Relaxed surfaces of RbHf4N5 (R-3m)

Miller indices refer to the conventional cell with roughly a = 3.2 Å, c = 43.6 Å. A slab's termination, or an adsorbate's site, needn't be the most stable one. Unless it was free, the lattice is the bulk crystal's, which may come from another functional.

A (0001) slab (8 Hf, 10 N and 2 Rb atoms), relaxed in PBEsol:
20
Lattice="3.2254 0 0 0 5.5866 0 0 0 30.3451" pbc="T T F"
Rb 0 0.076 8.069
N 1.613 4.68 10.205
N 0 1.836 10.253
Hf 0 3.712 11.114
Hf 1.613 0.94 11.193
N 1.613 2.804 12.603
N 0 5.574 12.624
Hf 0 1.867 13.918
Hf 1.613 4.65 13.906
N 1.613 0.931 15.173
N 0 3.724 15.173
Hf 1.613 2.798 16.44
Hf 0 5.582 16.428
N 0 1.875 17.721
N 1.613 4.645 17.743
Hf 1.613 0.922 19.152
Hf 0 3.737 19.231
N 0 0.026 20.093
N 1.613 2.769 20.14
Rb 0 1.786 22.276

A (1 0 -1 10) slab (20 Hf, 25 N and 5 Rb atoms), relaxed in PBEsol:
50
Lattice="3.2254 0 0 0 17.1859 0 0 0 26.1749" pbc="T T F"
Rb 1.613 6.552 7.712
N 0 9.122 7.961
Hf 1.613 10.319 8.259
N 0 12.173 8.362
Hf 1.613 13.631 8.548
N 0 15.176 8.462
N 0 1.094 8.554
Hf 1.613 2.698 8.749
N 0 4.047 8.721
Hf 1.613 16.732 8.713
N 1.613 10.486 10.329
Rb 0 8.042 10.569
Hf 0 11.786 10.634
N 1.613 13.504 10.644
Hf 0 4.438 10.817
Hf 0 15.146 10.784
N 1.613 16.677 10.837
Hf 0 1.024 10.878
N 1.613 2.68 10.854
N 1.613 5.724 11.061
N 0 12.021 12.722
Hf 1.613 13.344 12.987
Hf 1.613 16.622 13.037
N 0 1.026 13.087
Hf 1.613 2.617 13.138
N 0 4.22 13.104
Rb 1.613 9.619 13.087
N 0 15.019 13.071
Hf 1.613 5.894 13.188
N 0 7.217 13.453
N 1.613 13.515 15.114
Hf 0 1.029 15.296
N 1.613 2.561 15.337
N 1.613 16.559 15.32
Hf 0 4.092 15.39
Hf 0 14.8 15.358
N 1.613 5.735 15.53
Hf 0 7.453 15.54
Rb 0 11.196 15.605
N 1.613 8.753 15.846
Hf 1.613 16.54 17.426
Hf 1.613 2.506 17.462
N 0 15.192 17.454
N 0 0.958 17.621
Hf 1.613 5.607 17.627
N 0 4.063 17.713
N 0 7.065 17.812
Hf 1.613 8.92 17.916
N 0 10.117 18.214
Rb 1.613 12.686 18.463

A (10-17) slab (40 Hf, 50 N and 10 Rb atoms), relaxed in PBEsol:
100
Lattice="3.2254 0 0 0 31.6949 0 0 0 28.6306" pbc="T T F"
N 0 20.071 8.162
Hf 1.613 21.321 8.413
Hf 0 5.574 8.509
Rb 0 12.429 8.482
Rb 1.613 28.309 8.476
N 1.613 7.038 8.614
N 0 22.95 8.627
Hf 1.613 24.46 9.047
Hf 0 8.577 9.098
N 1.613 14.846 9.167
N 0 25.822 9.241
N 0 30.738 9.166
N 1.613 9.939 9.283
Hf 1.613 0.186 9.61
Hf 0 15.994 9.6
N 1.613 17.802 9.934
N 0 1.998 9.957
Hf 0 19.214 10.018
Hf 1.613 3.403 10.192
N 1.613 20.878 10.469
N 0 5.014 10.56
Hf 1.613 6.57 10.878
Hf 0 22.463 10.897
N 1.613 24.078 11.103
N 0 8.213 11.173
Hf 1.613 9.921 11.388
Hf 0 25.777 11.357
Rb 1.613 13.48 11.614
Rb 0 29.339 11.6
N 1.613 0.112 11.689
N 0 15.95 11.678
N 1.613 26.995 11.847
N 0 11.132 11.875
Hf 0 1.367 12.147
Hf 1.613 17.214 12.119
N 1.613 3.099 12.404
N 0 18.947 12.377
Hf 0 4.673 12.708
Hf 1.613 20.509 12.665
N 1.613 6.197 13.12
N 0 22.022 13.098
Hf 1.613 23.589 13.303
Hf 0 7.749 13.375
N 1.613 9.318 13.7
N 0 25.168 13.653
Hf 1.613 26.84 13.936
Hf 0 10.999 13.97
N 0 1.3 14.24
N 1.613 17.146 14.221
Rb 0 14.699 14.315
Rb 1.613 30.546 14.315
N 1.613 12.251 14.409
N 0 28.097 14.391
Hf 1.613 2.557 14.695
Hf 0 18.399 14.66
N 1.613 20.08 14.93
N 0 4.229 14.977
Hf 1.613 5.808 15.328
Hf 0 21.649 15.256
N 0 7.375 15.533
N 1.613 23.2 15.51
Hf 0 24.725 15.923
Hf 1.613 8.888 15.966
N 1.613 26.299 16.226
N 0 10.451 16.253
Hf 1.613 12.183 16.511
Hf 0 28.031 16.483
N 1.613 2.402 16.783
N 0 18.266 16.756
N 1.613 29.286 16.941
Rb 0 0.058 17.031
N 0 13.447 16.953
Rb 1.613 15.917 17.017
Hf 1.613 19.476 17.242
Hf 0 3.621 17.274
N 1.613 5.319 17.527
N 0 21.184 17.458
Hf 0 6.934 17.733
Hf 1.613 22.827 17.752
N 0 24.383 18.071
N 1.613 8.519 18.162
Hf 1.613 25.994 18.438
Hf 0 10.184 18.612
N 1.613 11.595 18.697
N 0 27.4 18.674
Hf 0 13.403 19.03
Hf 1.613 29.211 19.02
N 1.613 19.458 19.347
N 0 3.576 19.389
N 1.613 14.551 19.464
Hf 0 20.82 19.532
N 0 30.354 19.465
Hf 1.613 4.937 19.584
N 0 6.448 20.004
N 1.613 22.359 20.017
Rb 0 16.968 20.148
Hf 0 23.824 20.122
Rb 1.613 1.088 20.154
Hf 1.613 8.076 20.218
N 0 9.327 20.468

A (10-17) slab (20 Hf, 25 N and 5 Rb atoms), relaxed in PBEsol with the first 17 atoms held:
50
Lattice="3.2254 0 0 -1.6127 15.8475 0 0 0 28.2965" pbc="T T F"
N 0 11.107 11.85
Hf 0 1.421 12.134
N 1.613 3.091 12.402
Hf 0 4.677 12.708
N 1.613 6.201 13.042
Hf 0 7.724 13.376
N 1.613 9.31 13.682
Hf 0 10.98 13.95
N 0 1.294 14.235
Rb 0 14.699 14.315
N 1.613 12.256 14.396
Hf 1.613 2.57 14.681
N 0 4.24 14.948
Hf 1.613 5.826 15.254
N 0 7.349 15.588
Hf 1.613 8.873 15.922
N 0 10.459 16.228
N 1.613 4.229 8.166
Hf 0 5.474 8.414
Rb 0 12.468 8.49
N 1.613 7.103 8.638
Hf 0 8.611 9.059
N 1.613 14.865 9.183
N 1.613 9.962 9.26
Hf 1.613 0.168 9.621
N 0 1.98 9.939
Hf 1.613 3.381 10.029
N 0 5.041 10.481
Hf 1.613 6.614 10.895
N 0 8.208 11.124
Hf 1.613 9.904 11.376
Rb 1.613 13.494 11.619
N 1.613 0.137 11.689
Hf 1.613 12.193 16.486
N 1.613 2.433 16.779
N 0 13.448 16.942
Rb 0 0.079 17.019
Hf 0 3.646 17.259
N 1.613 5.352 17.477
Hf 0 6.991 17.784
N 1.613 8.544 18.087
Hf 0 10.157 18.444
N 1.613 11.563 18.676
Hf 0 13.381 19.02
N 0 3.627 19.367
N 1.613 14.526 19.46
Hf 1.613 4.986 19.554
N 0 6.529 20.043
Rb 1.613 1.12 20.131
Hf 1.613 7.994 20.147
